Relaxed point defects in Cd2Te3MgLi3Br3 (Pmn21)

Each is one defect in a periodic cell, named by the atoms that it adds and removes. Nearby atoms may have rearranged, and its site needn't be the most stable one. Unless it was free, the lattice is the bulk crystal's, which may come from another functional.

Se in place of one Br atom (Br23Cd16Li24Mg8SeTe24, charge +1), relaxed in r2SCAN:
96
Lattice="-8.9962 0 6.215 8.9962 0 6.215 0 26.2243 0" pbc="T T T"
Li -0.001 17.981 0.181
Li -0.001 10.091 0.319
Li -0.001 14.036 0.313
Br -2.248 10.224 1.734
Br 2.247 10.224 1.735
Br -2.238 14.163 1.747
Br 2.237 14.163 1.747
Cd -2.245 3.665 2.888
Cd 2.251 3.666 2.89
Mg -2.335 20.183 2.91
Mg 2.334 20.181 2.909
Cd -2.313 25.014 2.926
Cd 2.314 25.013 2.924
Li -2.26 8.184 3.294
Li 2.258 8.184 3.294
Li -2.272 16.26 3.28
Li 2.271 16.26 3.28
Li -2.274 12.181 3.407
Li 2.274 12.181 3.407
Se -0.001 16.957 4.42
Te 0 19.564 4.399
Te 0 25.112 4.53
Te -4.493 3.65 4.58
Te 0.002 3.687 4.581
Te 4.499 3.65 4.581
Te -4.458 20.111 4.618
Te 4.457 20.109 4.618
Te -4.5 25.025 4.647
Te 4.498 25.024 4.646
Br -4.504 8.149 4.743
Br 4.502 8.149 4.743
Br -0.001 8.174 4.734
Br -4.45 15.976 4.793
Br 4.448 15.976 4.794
Br -4.496 12.067 4.871
Br 4.496 12.066 4.871
Br 0 12.208 4.899
Cd 0.001 1.304 6.038
Cd -4.55 22.56 5.979
Cd 4.554 22.559 5.978
Cd -4.501 1.272 6.063
Cd 4.5 1.271 6.062
Mg -4.499 5.926 6.167
Mg 4.497 5.925 6.167
Mg -0.002 5.952 6.176
Li -4.356 17.985 6.32
Li 4.355 17.985 6.321
Li -4.502 10.084 6.534
Li -0.001 10.096 6.491
Li 4.501 10.084 6.534
Li -4.527 14.042 6.51
Li 4.525 14.042 6.51
Cd 0.002 23.163 6.454
Li -0.002 17.933 6.744
Li -0.001 13.692 6.928
Br -6.6 18.071 7.629
Br 6.599 18.072 7.631
Te -6.757 1.201 7.706
Te -2.243 1.201 7.706
Te 2.242 1.201 7.707
Te 6.757 1.199 7.704
Te -6.746 6.107 7.725
Te -2.253 6.102 7.729
Te 2.251 6.101 7.728
Te 6.744 6.106 7.726
Te -2.33 22.53 7.744
Te 2.334 22.53 7.743
Te -6.77 22.558 7.736
Te 6.771 22.56 7.736
Br -2.228 10.206 7.924
Br 2.227 10.205 7.924
Br -2.259 18.037 7.942
Br 2.257 18.037 7.94
Br -2.267 14.11 8.022
Br 2.265 14.11 8.022
Cd -2.238 3.664 9.116
Cd 2.243 3.664 9.117
Cd -2.285 25.025 9.168
Cd 2.287 25.024 9.167
Mg -2.245 20.257 9.347
Mg 2.244 20.258 9.347
Li -2.24 8.173 9.514
Li 2.238 8.172 9.514
Li -2.271 12.09 9.671
Li 2.27 12.09 9.671
Li -2.279 16.052 9.714
Li 2.276 16.052 9.713
Te 0.002 3.632 10.816
Te 0 25.006 10.783
Te 0 20.111 10.888
Br -0.001 8.143 10.964
Br -0.001 15.984 11.039
Br 0 12.067 11.068
Cd 0.001 1.21 12.242
Cd 0.001 22.591 12.215
Mg -0.001 5.918 12.389

Se in place of one Br atom (Br23Cd16Li24Mg8SeTe24, charge -1), loosely relaxed in r2SCAN:
96
Lattice="-8.9962 0 6.215 8.9962 0 6.215 0 26.2243 0" pbc="T T T"
Li -0.001 18.018 0.198
Li -0.001 10.174 0.319
Li -0.002 14.046 0.295
Br -2.285 10.178 1.62
Br 2.283 10.178 1.62
Br -2.275 14.157 1.649
Br 2.271 14.157 1.648
Br -2.249 18.087 1.647
Br 2.247 18.087 1.647
Cd -2.246 3.671 2.925
Cd 2.252 3.67 2.926
Cd -2.249 25.008 2.959
Cd 2.25 25.006 2.959
Mg -2.245 20.284 3.087
Mg 2.244 20.284 3.088
Li -2.204 8.259 3.291
Li 2.203 8.26 3.292
Li -2.05 12.133 3.402
Li 2.048 12.133 3.402
Li -2.224 16.002 3.404
Li 2.221 16.001 3.404
Te -4.493 3.648 4.628
Te 0.001 3.631 4.62
Te 4.501 3.647 4.628
Te -4.498 25.015 4.637
Te 0.003 25.018 4.629
Te 4.494 25.017 4.638
Br -0.001 8.066 4.739
Se -0.001 12.058 4.726
Te -4.496 20.133 4.653
Te 4.496 20.132 4.653
Te 0 20.159 4.659
Br -4.473 8.131 4.754
Br 4.473 8.131 4.753
Br -4.53 12.089 4.806
Br 4.527 12.089 4.806
Br -4.483 16.04 4.805
Br 4.479 16.04 4.805
Br -0.002 16.101 4.792
Cd -4.492 22.564 6.032
Cd 0.002 22.574 6.027
Cd 4.498 22.564 6.031
Cd -4.492 1.23 6.069
Cd 0.004 1.22 6.072
Cd 4.495 1.23 6.069
Mg -4.488 5.948 6.204
Mg -0.001 5.93 6.195
Mg 4.489 5.948 6.203
Li -0.002 13.911 6.277
Li -0.001 10.31 6.389
Li -4.501 18.015 6.409
Li -0.001 18.037 6.405
Li 4.499 18.016 6.408
Li -4.463 10.174 6.493
Li 4.462 10.174 6.493
Li -4.479 14.03 6.471
Li 4.475 14.03 6.472
Te -6.745 1.212 7.731
Te -2.246 1.218 7.739
Te 2.249 1.215 7.739
Te 6.748 1.216 7.73
Te -6.751 22.576 7.724
Te -2.245 22.58 7.726
Te 2.25 22.581 7.726
Te 6.754 22.576 7.724
Te -6.743 6.098 7.765
Te -2.24 6.082 7.779
Te 2.242 6.084 7.777
Te 6.744 6.096 7.766
Br -2.288 14.156 7.949
Br 2.284 14.156 7.949
Br -2.254 18.094 7.867
Br 2.252 18.093 7.867
Br -2.276 10.18 7.957
Br 2.274 10.18 7.956
Cd -2.249 3.663 9.152
Cd 2.254 3.662 9.152
Cd -2.251 25.007 9.18
Cd 2.253 25.007 9.18
Mg -2.252 20.293 9.302
Mg 2.251 20.292 9.303
Li -2.263 8.21 9.531
Li 2.263 8.211 9.531
Li -2.274 12.16 9.585
Li 2.271 12.16 9.584
Li -2.264 16.055 9.616
Li 2.26 16.055 9.616
Te 0 3.64 10.838
Te -0.001 20.136 10.873
Te 0.002 25.013 10.857
Br 0 8.137 10.981
Br -0.002 12.096 11.032
Br -0.002 16.036 11.024
Cd 0.002 22.566 12.245
Cd 0.002 1.222 12.288
Mg 0 5.941 12.418

Se in place of one Br atom (Br23Cd16Li24Mg8SeTe24, atomic moments summing to 0.6 μB), loosely relaxed in r2SCAN:
96
Lattice="-8.9962 0 6.215 8.9962 0 6.215 0 26.2243 0" pbc="T T T"
Li 0.001 18.021 0.185
Li -0.001 10.132 0.295
Li 0 14.08 0.291
Br -2.243 10.214 1.72
Br 2.241 10.214 1.72
Br -2.261 14.161 1.698
Br 2.261 14.161 1.698
Cd -2.241 3.641 2.92
Cd 2.25 3.641 2.922
Mg -2.275 20.227 3.03
Mg 2.275 20.227 3.029
Cd -2.247 24.99 2.956
Cd 2.252 24.988 2.956
Li -2.247 8.188 3.299
Li 2.247 8.188 3.299
Li -2.245 12.214 3.375
Li 2.244 12.215 3.374
Li -2.18 16.184 3.382
Li 2.181 16.185 3.382
Te -4.501 3.621 4.597
Te 0 3.61 4.617
Te 4.514 3.622 4.597
Te 0.001 19.89 4.608
Te -4.472 20.114 4.649
Te 4.474 20.113 4.647
Te 0.001 24.904 4.635
Te -4.514 24.985 4.6
Te 4.521 24.987 4.6
Se 0 16.465 4.665
Br -4.507 8.14 4.751
Br 4.507 8.14 4.751
Br 0 8.181 4.766
Br -4.504 12.087 4.823
Br 4.503 12.087 4.823
Br 0 12.253 4.828
Br -4.497 16.009 4.787
Br 4.497 16.01 4.787
Cd -4.514 1.198 6.04
Cd 0.001 1.156 6.044
Cd 4.519 1.197 6.038
Cd 0.005 22.446 6.041
Cd -4.52 22.559 6.029
Cd 4.526 22.56 6.03
Mg -4.504 5.909 6.179
Mg 0.001 5.922 6.17
Mg 4.506 5.908 6.178
Li 0.002 14.407 6.379
Li -4.452 17.999 6.368
Li 4.455 17.999 6.368
Li -4.508 10.136 6.507
Li 4.506 10.136 6.507
Li -0.001 10.243 6.486
Li -4.491 14.086 6.481
Li 4.491 14.085 6.481
Li 0 17.942 6.675
Te -6.748 1.191 7.722
Te -2.252 1.188 7.696
Te 2.259 1.188 7.695
Te 6.751 1.191 7.723
Te -2.246 6.084 7.737
Te 2.249 6.085 7.736
Br -6.691 18.093 7.749
Te -6.771 22.545 7.732
Te -2.24 22.539 7.693
Te 2.245 22.54 7.694
Te 6.779 22.546 7.736
Te -6.751 6.083 7.751
Te 6.753 6.083 7.751
Br 6.693 18.092 7.75
Br -2.251 10.217 7.911
Br 2.249 10.216 7.911
Br -2.239 14.173 7.92
Br 2.238 14.172 7.92
Br -2.286 18.074 7.922
Br 2.285 18.074 7.921
Cd -2.242 3.637 9.111
Cd 2.25 3.638 9.111
Cd -2.23 24.986 9.137
Cd 2.234 24.987 9.137
Mg -2.267 20.292 9.323
Mg 2.267 20.293 9.322
Li -2.244 8.188 9.497
Li 2.245 8.188 9.497
Li -2.241 12.189 9.576
Li 2.24 12.188 9.577
Li -2.272 16.079 9.646
Li 2.272 16.08 9.646
Te 0.001 3.625 10.808
Te 0.001 24.988 10.822
Te 0 20.125 10.855
Br 0 8.138 10.966
Br -0.001 12.09 11.047
Br 0 16.015 11.019
Cd 0.004 22.559 12.227
Cd 0.001 1.201 12.264
Mg 0.001 5.906 12.393
